Relaxed structures from a DFT study of Ge on Co's site at the basal ⟨a⟩ edge dislocation in Co (P63/mmc)

They can include metastable forms and reference structures, such as a clean host or a free molecule. Learned potentials proposed many of the starting structures, and made any amorphous part.

The defect in the dipole's cell (Co743Ge, net moment 1232 μB), relaxed in RPBE with the first 500 atoms held:
744
Lattice="39.1538 0 0 0.0682 24.4975 2.1788 0 0 8.7151" pbc="T T T"
Co 9.427 5.296 0.511
Co 12.111 5.293 0.528
Co 4.012 5.225 0.642
Co 6.728 5.303 0.561
Co 14.832 5.261 0.603
Co 19.924 0.987 0.742
Co 38.115 0.956 0.746
Co 1.569 1.085 0.725
Co 17.309 1.12 0.718
Co 4.181 1.202 0.7
Co 14.694 1.227 0.691
Co 6.795 1.272 0.68
Co 9.428 1.291 0.673
Co 12.07 1.279 0.676
Co 25.227 4.828 0.71
Co 27.77 4.785 0.712
Co 30.311 4.782 0.713
Co 32.853 4.818 0.712
Co 22.678 4.904 0.705
Co 35.397 4.888 0.71
Co 20.113 5.01 0.694
Co 37.952 4.985 0.704
Co 1.378 5.101 0.686
Co 17.511 5.135 0.667
Co 27.724 0.73 0.791
Co 30.327 0.726 0.792
Co 25.126 0.775 0.777
Co 32.924 0.762 0.779
Co 35.516 0.841 0.763
Co 22.529 0.862 0.76
Co 5.88 9.446 0.857
Co 10.704 9.447 0.927
Co 8.297 9.457 0.914
Co 13.114 9.45 0.887
Co 8.098 3.301 1.234
Co 10.758 3.294 1.22
Co 2.815 3.167 1.345
Co 16.056 3.208 1.316
Co 5.452 3.277 1.287
Co 13.414 3.287 1.257
Co 29.032 2.748 1.447
Co 23.881 2.838 1.432
Co 26.457 2.773 1.443
Co 31.605 2.765 1.446
Co 34.178 2.823 1.438
Co 21.295 2.939 1.408
Co 36.756 2.914 1.421
Co 0.197 3.033 1.391
Co 18.688 3.068 1.37
Co 31.555 6.834 1.409
Co 34.058 6.886 1.416
Co 36.555 6.968 1.428
Co 39.034 7.077 1.449
Co 36.426 11.074 1.426
Co 36.335 15.195 1.408
Co 19.091 7.109 1.463
Co 2.326 7.209 1.496
Co 16.668 7.256 1.538
Co 38.873 11.199 1.466
Co 2.159 11.333 1.507
Co 38.774 15.333 1.453
Co 2.073 15.455 1.482
Co 4.541 15.55 1.504
Co 7.018 15.61 1.521
Co 9.498 15.634 1.53
Co 11.977 15.621 1.527
Co 14.454 15.571 1.511
Co 4.726 7.351 1.606
Co 4.603 11.448 1.552
Co 7.053 11.51 1.598
Co 9.497 11.519 1.625
Co 11.937 11.513 1.614
Co 14.385 11.471 1.573
Co 7.105 7.394 1.748
Co 14.284 7.38 1.679
Co 9.499 7.357 1.81
Co 11.901 7.366 1.789
Co 8.084 5.301 2.708
Co 10.768 5.293 2.689
Co 13.466 5.29 2.739
Co 2.685 5.163 2.847
Co 16.184 5.202 2.819
Co 5.364 5.279 2.782
Co 34.017 8.931 2.846
Co 36.408 13.135 2.837
Co 36.248 17.255 2.838
Co 23.828 0.813 2.948
Co 21.228 0.921 2.93
Co 36.815 0.895 2.934
Co 0.264 1.021 2.915
Co 2.875 1.147 2.892
Co 18.617 1.054 2.909
Co 5.487 1.244 2.867
Co 16.001 1.18 2.883
Co 8.109 1.286 2.854
Co 10.75 1.288 2.852
Co 13.384 1.26 2.861
Co 26.499 4.802 2.89
Co 29.041 4.779 2.891
Co 31.582 4.795 2.891
Co 34.124 4.849 2.89
Co 23.953 4.862 2.887
Co 36.673 4.933 2.886
Co 0.084 5.042 2.875
Co 21.398 4.954 2.88
Co 18.818 5.07 2.862
Co 36.488 9.019 2.867
Co 38.945 9.135 2.894
Co 2.234 9.27 2.934
Co 38.848 13.268 2.879
Co 2.138 13.397 2.919
Co 38.682 17.392 2.898
Co 2 17.507 2.923
Co 4.494 17.596 2.936
Co 14.507 17.618 2.94
Co 6.996 17.656 2.944
Co 9.501 17.681 2.947
Co 12.005 17.668 2.946
Co 1.774 21.559 2.94
Co 17.234 21.588 2.938
Co 4.356 21.657 2.92
Co 6.929 21.723 2.91
Co 12.077 21.736 2.91
Co 14.652 21.68 2.919
Co 9.502 21.751 2.907
Co 26.424 0.747 2.964
Co 29.026 0.724 2.973
Co 31.626 0.739 2.966
Co 34.22 0.796 2.95
Co 16.754 9.315 2.956
Co 4.665 9.403 2.997
Co 14.325 9.43 3.032
Co 4.591 13.5 2.958
Co 14.402 13.522 2.971
Co 7.047 13.562 2.987
Co 9.499 13.581 2.998
Co 11.949 13.57 2.994
Co 35.703 21.3 3.024
Co 38.328 21.434 2.974
Co 9.501 9.449 3.107
Co 7.091 9.462 3.068
Co 11.908 9.45 3.091
Co 6.774 3.299 3.437
Co 9.428 3.297 3.399
Co 12.088 3.293 3.412
Co 1.503 3.099 3.549
Co 17.375 3.14 3.523
Co 4.133 3.23 3.496
Co 14.736 3.26 3.465
Co 25.169 2.801 3.617
Co 27.744 2.755 3.625
Co 30.319 2.752 3.626
Co 32.892 2.789 3.622
Co 22.59 2.884 3.6
Co 35.466 2.864 3.609
Co 19.995 3.001 3.57
Co 38.051 2.971 3.586
Co 32.807 6.855 3.591
Co 35.308 6.923 3.6
Co 37.798 7.02 3.615
Co 1.109 7.141 3.646
Co 35.2 11.022 3.585
Co 37.65 11.134 3.625
Co 37.553 15.265 3.612
Co 0.845 15.397 3.647
Co 3.142 19.59 3.646
Co 15.861 19.616 3.647
Co 5.689 19.667 3.643
Co 8.231 19.712 3.642
Co 10.772 19.718 3.642
Co 13.314 19.685 3.644
Co 36.955 23.383 3.635
Co 0.411 23.512 3.613
Co 18.601 23.545 3.607
Co 3.012 23.633 3.595
Co 5.606 23.722 3.579
Co 13.402 23.739 3.573
Co 15.998 23.662 3.589
Co 8.2 23.768 3.565
Co 10.802 23.773 3.561
Co 17.873 7.18 3.671
Co 3.531 7.281 3.721
Co 0.939 11.266 3.665
Co 3.38 11.396 3.708
Co 15.61 11.429 3.727
Co 3.305 15.506 3.672
Co 5.779 15.585 3.692
Co 8.258 15.627 3.706
Co 10.738 15.632 3.709
Co 13.216 15.601 3.699
Co 37.147 19.369 3.677
Co 0.583 19.487 3.654
Co 31.726 23.219 3.678
Co 34.343 23.275 3.661
Co 15.473 7.331 3.782
Co 5.828 11.487 3.755
Co 8.277 11.519 3.794
Co 10.717 11.517 3.803
Co 13.16 11.499 3.775
Co 5.916 7.396 3.861
Co 13.095 7.382 3.925
Co 8.299 7.373 3.97
Co 10.701 7.354 3.988
Co 6.728 5.302 4.919
Co 9.427 5.296 4.868
Co 12.111 5.294 4.886
Co 14.694 1.227 5.049
Co 6.795 1.272 5.037
Co 9.428 1.291 5.031
Co 12.07 1.279 5.034
Co 1.378 5.101 5.043
Co 17.511 5.135 5.024
Co 4.011 5.226 4.999
Co 14.831 5.261 4.96
Co 35.254 8.971 5.035
Co 37.628 13.2 5.037
Co 27.724 0.73 5.149
Co 25.126 0.775 5.135
Co 32.924 0.762 5.137
Co 35.516 0.841 5.121
Co 22.529 0.862 5.118
Co 19.924 0.987 5.099
Co 38.115 0.956 5.104
Co 1.569 1.085 5.083
Co 17.309 1.12 5.075
Co 4.181 1.202 5.058
Co 25.227 4.828 5.067
Co 27.77 4.785 5.07
Co 30.311 4.782 5.07
Co 32.853 4.818 5.07
Co 22.678 4.904 5.063
Co 35.397 4.888 5.068
Co 20.113 5.01 5.052
Co 37.952 4.985 5.061
Co 37.719 9.074 5.058
Co 1.014 9.201 5.09
Co 3.45 9.34 5.14
Co 0.915 13.334 5.078
Co 3.363 13.453 5.117
Co 37.459 17.326 5.054
Co 0.76 17.452 5.092
Co 3.245 17.555 5.109
Co 5.744 17.63 5.119
Co 13.257 17.647 5.123
Co 8.248 17.673 5.125
Co 10.753 17.679 5.126
Co 0.477 21.499 5.134
Co 3.067 21.612 5.108
Co 15.941 21.639 5.106
Co 5.642 21.695 5.093
Co 8.215 21.742 5.087
Co 10.789 21.749 5.087
Co 13.364 21.713 5.092
Co 30.327 0.726 5.15
Co 5.88 9.446 5.214
Co 15.539 9.382 5.171
Co 13.114 9.45 5.245
Co 5.819 13.536 5.153
Co 8.274 13.576 5.174
Co 10.724 13.579 5.176
Co 13.175 13.552 5.164
Co 34.384 21.243 5.232
Co 37.018 21.367 5.176
Co 10.704 9.447 5.285
Co 8.297 9.457 5.272
Co 5.452 3.278 5.645
Co 8.099 3.301 5.591
Co 10.759 3.294 5.577
Co 13.414 3.287 5.615
Co 0.197 3.033 5.748
Co 18.688 3.068 5.727
Co 2.815 3.167 5.703
Co 16.056 3.208 5.674
Co 6.902 23.75 5.75
Co 9.5 23.775 5.739
Co 12.103 23.761 5.744
Co 29.031 2.748 5.805
Co 23.881 2.838 5.789
Co 26.457 2.773 5.801
Co 31.605 2.765 5.803
Co 34.178 2.823 5.795
Co 21.295 2.939 5.766
Co 36.756 2.914 5.778
Co 31.555 6.834 5.767
Co 34.058 6.886 5.774
Co 36.555 6.968 5.786
Co 19.091 7.109 5.82
Co 39.034 7.077 5.806
Co 36.426 11.074 5.784
Co 38.873 11.199 5.823
Co 36.335 15.195 5.766
Co 38.774 15.333 5.81
Co 2.073 15.455 5.839
Co 38.447 19.429 5.842
Co 1.865 19.542 5.828
Co 4.416 19.633 5.823
Co 6.96 19.694 5.821
Co 9.501 19.72 5.82
Co 12.043 19.706 5.822
Co 14.587 19.655 5.824
Co 33.036 23.24 5.85
Co 35.649 23.324 5.827
Co 38.261 23.447 5.803
Co 19.906 23.478 5.797
Co 1.712 23.575 5.783
Co 17.298 23.608 5.777
Co 4.309 23.683 5.766
Co 14.7 23.706 5.76
Co 2.326 7.209 5.854
Co 16.668 7.256 5.895
Co 2.159 11.333 5.865
Co 4.603 11.448 5.91
Co 14.385 11.471 5.93
Co 4.541 15.55 5.861
Co 7.018 15.61 5.879
Co 9.498 15.634 5.888
Co 11.977 15.621 5.884
Co 14.454 15.571 5.869
Co 35.831 19.305 5.878
Co 4.726 7.352 5.964
Co 14.284 7.38 6.036
Co 7.053 11.51 5.956
Co 9.497 11.519 5.982
Co 11.937 11.513 5.972
Co 7.105 7.393 6.106
Co 11.901 7.366 6.147
Co 9.498 7.357 6.167
Co 10.768 5.293 7.047
Co 5.364 5.28 7.14
Co 8.084 5.301 7.065
Co 13.467 5.29 7.097
Co 2.875 1.147 7.249
Co 5.487 1.244 7.225
Co 16.001 1.18 7.24
Co 8.109 1.286 7.211
Co 10.75 1.288 7.21
Co 13.385 1.26 7.218
Co 26.499 4.802 7.247
Co 29.041 4.779 7.249
Co 31.582 4.795 7.249
Co 34.124 4.849 7.248
Co 23.953 4.862 7.244
Co 36.673 4.933 7.244
Co 0.084 5.042 7.233
Co 21.398 4.954 7.237
Co 18.818 5.07 7.22
Co 2.685 5.163 7.205
Co 16.184 5.202 7.176
Co 34.017 8.931 7.204
Co 36.488 9.019 7.225
Co 36.408 13.135 7.194
Co 38.848 13.268 7.237
Co 36.248 17.255 7.195
Co 26.424 0.747 7.322
Co 29.026 0.724 7.33
Co 31.626 0.739 7.323
Co 23.828 0.813 7.305
Co 34.22 0.796 7.308
Co 21.228 0.921 7.288
Co 36.815 0.895 7.292
Co 0.264 1.021 7.273
Co 18.617 1.054 7.266
Co 38.945 9.135 7.252
Co 2.234 9.27 7.291
Co 16.754 9.314 7.314
Co 2.138 13.397 7.276
Co 4.591 13.5 7.315
Co 14.402 13.522 7.328
Co 7.047 13.562 7.345
Co 38.682 17.392 7.256
Co 2 17.507 7.28
Co 4.494 17.596 7.293
Co 14.507 17.618 7.297
Co 6.996 17.656 7.302
Co 9.501 17.681 7.305
Co 12.005 17.668 7.304
Co 38.328 21.434 7.332
Co 1.774 21.558 7.298
Co 17.234 21.588 7.296
Co 4.356 21.658 7.278
Co 6.929 21.723 7.268
Co 12.077 21.736 7.267
Co 14.652 21.68 7.276
Co 9.502 21.751 7.265
Co 4.665 9.403 7.354
Co 14.325 9.43 7.389
Co 7.091 9.461 7.426
Co 11.908 9.45 7.449
Co 9.499 13.581 7.356
Co 11.949 13.57 7.351
Co 35.703 21.3 7.382
Co 9.501 9.449 7.464
Co 6.773 3.299 7.794
Co 9.428 3.296 7.756
Co 12.088 3.293 7.769
Co 14.736 3.26 7.823
Co 19.995 3.001 7.927
Co 38.051 2.971 7.944
Co 1.503 3.099 7.906
Co 17.375 3.14 7.881
Co 4.133 3.23 7.853
Co 32.807 6.855 7.948
Co 35.2 11.022 7.943
Co 5.605 23.722 7.937
Co 13.402 23.739 7.93
Co 15.998 23.662 7.947
Co 8.2 23.768 7.922
Co 10.802 23.773 7.919
Co 25.169 2.801 7.975
Co 27.744 2.755 7.982
Co 30.319 2.752 7.983
Co 32.892 2.789 7.979
Co 22.59 2.884 7.958
Co 35.466 2.864 7.967
Co 35.308 6.923 7.958
Co 37.798 7.02 7.973
Co 1.109 7.141 8.003
Co 17.873 7.18 8.028
Co 37.65 11.134 7.982
Co 0.939 11.266 8.022
Co 37.553 15.265 7.969
Co 0.845 15.397 8.005
Co 3.305 15.506 8.03
Co 5.779 15.585 8.049
Co 37.147 19.368 8.035
Co 0.583 19.487 8.012
Co 3.142 19.59 8.003
Co 15.861 19.616 8.005
Co 5.689 19.667 8
Co 8.231 19.712 7.999
Co 10.772 19.718 8
Co 13.314 19.685 8.001
Co 31.726 23.219 8.035
Co 34.343 23.275 8.018
Co 36.955 23.383 7.993
Co 0.411 23.512 7.971
Co 18.601 23.545 7.965
Co 3.012 23.633 7.953
Co 3.531 7.281 8.078
Co 15.473 7.33 8.139
Co 3.38 11.396 8.066
Co 15.61 11.429 8.085
Co 5.828 11.487 8.112
Co 13.16 11.5 8.132
Co 8.258 15.627 8.063
Co 10.738 15.632 8.067
Co 13.216 15.601 8.056
Co 5.916 7.397 8.218
Co 8.276 11.519 8.152
Co 10.717 11.517 8.16
Co 8.298 7.372 8.327
Co 10.701 7.354 8.346
Co 13.095 7.382 8.282
Co 35.254 8.971 9.392
Co 37.719 9.074 9.416
Co 1.014 9.201 9.448
Co 37.628 13.2 9.395
Co 0.915 13.334 9.435
Co 37.459 17.326 9.411
Co 0.76 17.452 9.449
Co 5.642 21.695 9.45
Co 8.215 21.742 9.444
Co 10.789 21.749 9.444
Co 13.364 21.713 9.449
Co 3.45 9.34 9.498
Co 15.539 9.382 9.529
Co 3.363 13.453 9.475
Co 5.819 13.536 9.511
Co 8.274 13.576 9.531
Co 10.724 13.579 9.534
Co 13.175 13.551 9.521
Co 3.245 17.555 9.466
Co 5.744 17.63 9.477
Co 13.257 17.647 9.48
Co 8.248 17.673 9.482
Co 10.753 17.679 9.484
Co 37.018 21.367 9.533
Co 0.477 21.499 9.492
Co 3.066 21.612 9.465
Co 15.941 21.639 9.463
Co 34.384 21.243 9.589
Co 1.712 23.575 10.14
Co 17.298 23.608 10.134
Co 4.309 23.683 10.124
Co 6.902 23.75 10.108
Co 14.7 23.706 10.117
Co 9.5 23.776 10.097
Co 12.103 23.761 10.102
Co 35.831 19.305 10.236
Co 38.447 19.429 10.2
Co 1.865 19.542 10.185
Co 4.416 19.632 10.18
Co 6.96 19.694 10.178
Co 9.501 19.72 10.178
Co 12.043 19.706 10.179
Co 14.587 19.655 10.181
Co 33.036 23.24 10.207
Co 35.649 23.324 10.184
Co 38.261 23.447 10.16
Co 19.906 23.478 10.154
Co 26.547 6.839 1.408
Co 29.051 6.818 1.407
Co 24.046 6.897 1.416
Co 21.555 6.988 1.432
Co 26.618 10.935 1.363
Co 29.068 10.918 1.356
Co 31.518 10.929 1.362
Co 24.159 10.993 1.392
Co 33.972 10.98 1.388
Co 21.709 11.097 1.435
Co 21.811 15.22 1.413
Co 19.268 11.233 1.479
Co 16.83 11.371 1.525
Co 19.376 15.363 1.46
Co 16.922 15.484 1.489
Co 29.083 17.142 2.537
Co 31.48 17.116 2.579
Co 26.693 17.171 2.558
Co 26.637 12.945 2.744
Co 29.073 12.983 2.728
Co 31.514 12.983 2.746
Co 33.858 17.12 2.709
Co 24.301 17.193 2.709
Co 24.102 8.938 2.848
Co 26.582 8.88 2.831
Co 29.06 8.864 2.823
Co 31.539 8.88 2.83
Co 24.171 13.001 2.792
Co 33.963 13.03 2.789
Co 21.733 13.16 2.844
Co 21.906 17.277 2.84
Co 21.637 9.039 2.872
Co 19.188 9.168 2.905
Co 19.296 13.3 2.889
Co 16.853 13.429 2.932
Co 19.472 17.421 2.901
Co 16.999 17.535 2.927
Co 22.459 21.326 3.022
Co 19.834 21.464 2.972
Co 25.1 21.229 3.082
Co 27.757 21.209 3.126
Co 30.416 21.201 3.127
Co 33.065 21.208 3.082
Co 30.273 15.047 3.426
Co 27.884 15.055 3.423
Co 27.843 10.922 3.536
Co 30.291 10.92 3.535
Ge 25.461 15.039 3.482
Co 32.692 15.043 3.479
Co 27.799 6.823 3.587
Co 30.303 6.821 3.586
Co 22.798 6.939 3.602
Co 25.295 6.862 3.591
Co 20.318 7.045 3.623
Co 25.387 10.942 3.556
Co 32.745 10.949 3.552
Co 22.933 11.037 3.591
Co 20.488 11.163 3.635
Co 35.12 15.126 3.554
Co 23.016 15.154 3.564
Co 20.604 15.292 3.617
Co 21.213 23.411 3.63
Co 18.05 11.304 3.68
Co 18.15 15.428 3.655
Co 15.69 15.532 3.68
Co 34.491 19.244 3.731
Co 23.661 19.278 3.737
Co 21.01 19.396 3.677
Co 18.42 19.517 3.656
Co 26.45 23.229 3.675
Co 29.089 23.21 3.681
Co 23.828 23.296 3.657
Co 26.39 19.223 3.809
Co 29.081 19.205 3.843
Co 31.769 19.196 3.81
Co 27.873 17.143 4.728
Co 30.278 17.138 4.726
Co 32.667 17.1 4.813
Co 25.475 17.158 4.826
Co 27.852 12.982 4.916
Co 30.291 12.979 4.91
Co 32.737 12.999 4.945
Co 25.341 8.904 5.02
Co 27.82 8.867 5.004
Co 30.299 8.868 5.003
Co 32.778 8.901 5.016
Co 22.869 8.983 5.038
Co 25.4 12.953 4.974
Co 22.95 13.09 5.002
Co 35.187 13.076 4.992
Co 20.514 13.227 5.045
Co 23.093 17.204 4.968
Co 35.048 17.182 4.96
Co 20.411 9.1 5.065
Co 17.969 9.24 5.106
Co 18.075 13.368 5.089
Co 15.628 13.48 5.131
Co 20.69 17.355 5.055
Co 18.238 17.481 5.095
Co 15.754 17.58 5.113
Co 18.531 21.529 5.132
Co 23.782 21.266 5.235
Co 21.144 21.394 5.174
Co 26.428 21.213 5.29
Co 29.085 21.205 5.311
Co 31.743 21.198 5.287
Co 26.668 15.048 5.646
Co 31.482 15.039 5.626
Co 29.074 15.053 5.596
Co 26.616 10.933 5.726
Co 29.065 10.917 5.712
Co 31.517 10.929 5.72
Co 33.972 10.98 5.746
Co 24.224 15.083 5.731
Co 33.904 15.072 5.694
Co 26.547 6.839 5.767
Co 29.051 6.817 5.765
Co 24.045 6.897 5.775
Co 21.555 6.988 5.79
Co 24.158 10.989 5.755
Co 21.709 11.095 5.792
Co 19.268 11.232 5.836
Co 21.806 15.219 5.772
Co 19.374 15.363 5.816
Co 16.922 15.484 5.847
Co 19.71 19.459 5.843
Co 17.138 19.57 5.829
Co 22.521 23.348 5.822
Co 25.138 23.256 5.846
Co 16.83 11.371 5.883
Co 22.324 19.331 5.878
Co 27.768 23.216 5.858
Co 30.41 23.21 5.859
Co 25.033 19.223 5.954
Co 27.743 19.207 6.014
Co 30.422 19.201 6.012
Co 33.131 19.203 5.951
Co 26.675 17.126 6.938
Co 29.078 17.146 6.893
Co 31.477 17.116 6.935
Co 26.63 12.989 7.113
Co 29.072 12.98 7.085
Co 31.513 12.983 7.103
Co 33.963 13.03 7.147
Co 24.294 17.142 7.07
Co 33.857 17.119 7.066
Co 24.104 8.942 7.208
Co 26.58 8.884 7.191
Co 29.059 8.864 7.181
Co 31.539 8.88 7.187
Co 21.638 9.039 7.23
Co 24.177 13.04 7.16
Co 21.734 13.157 7.201
Co 19.296 13.3 7.246
Co 21.904 17.28 7.198
Co 19.188 9.168 7.262
Co 16.853 13.429 7.289
Co 19.471 17.421 7.26
Co 16.999 17.534 7.285
Co 19.834 21.464 7.33
Co 25.104 21.227 7.443
Co 33.065 21.207 7.439
Co 22.46 21.325 7.381
Co 27.756 21.208 7.485
Co 30.416 21.201 7.484
Co 30.276 15.047 7.784
Co 32.69 15.042 7.835
Co 25.457 15.056 7.841
Co 27.866 15.051 7.783
Co 27.799 6.823 7.944
Co 30.303 6.821 7.944
Co 25.295 6.864 7.948
Co 27.842 10.922 7.895
Co 30.291 10.92 7.892
Co 32.744 10.949 7.909
Co 25.389 10.958 7.915
Co 23.033 15.147 7.917
Co 35.119 15.126 7.912
Co 22.798 6.939 7.96
Co 20.318 7.045 7.98
Co 22.933 11.039 7.951
Co 20.488 11.163 7.993
Co 18.05 11.304 8.038
Co 20.597 15.293 7.976
Co 18.151 15.428 8.013
Co 15.69 15.532 8.038
Co 21.011 19.396 8.036
Co 18.42 19.517 8.014
Co 26.45 23.23 8.032
Co 29.09 23.21 8.038
Co 23.829 23.295 8.013
Co 21.213 23.41 7.988
Co 34.491 19.244 8.089
Co 23.666 19.269 8.087
Co 26.397 19.21 8.167
Co 29.082 19.207 8.202
Co 31.769 19.195 8.167
Co 27.883 17.143 9.076
Co 30.284 17.138 9.083
Co 25.488 17.122 9.163
Co 32.67 17.1 9.17
Co 25.405 13.006 9.304
Co 27.855 12.983 9.269
Co 30.293 12.978 9.268
Co 32.738 12.999 9.302
Co 35.187 13.076 9.35
Co 23.105 17.202 9.317
Co 35.049 17.182 9.318
Co 25.341 8.906 9.376
Co 27.821 8.87 9.362
Co 30.299 8.868 9.361
Co 32.779 8.901 9.373
Co 22.868 8.986 9.396
Co 20.411 9.101 9.423
Co 22.954 13.098 9.356
Co 20.515 13.228 9.403
Co 18.076 13.368 9.447
Co 20.694 17.354 9.414
Co 17.969 9.24 9.464
Co 15.628 13.481 9.489
Co 18.239 17.481 9.453
Co 15.755 17.58 9.471
Co 21.144 21.394 9.533
Co 18.531 21.529 9.49
Co 26.43 21.214 9.644
Co 31.743 21.197 9.644
Co 23.779 21.267 9.588
Co 29.089 21.208 9.67
Co 31.486 15.039 9.985
Co 24.24 15.098 10.033
Co 26.684 15.056 9.952
Co 29.084 15.053 9.955
Co 33.905 15.072 10.052
Co 22.328 19.329 10.236
Co 19.71 19.459 10.201
Co 17.138 19.57 10.187
Co 27.769 23.216 10.215
Co 30.411 23.21 10.217
Co 22.521 23.349 10.179
Co 25.137 23.256 10.203
Co 25.032 19.236 10.297
Co 33.13 19.203 10.309
Co 27.739 19.207 10.37
Co 30.423 19.201 10.371
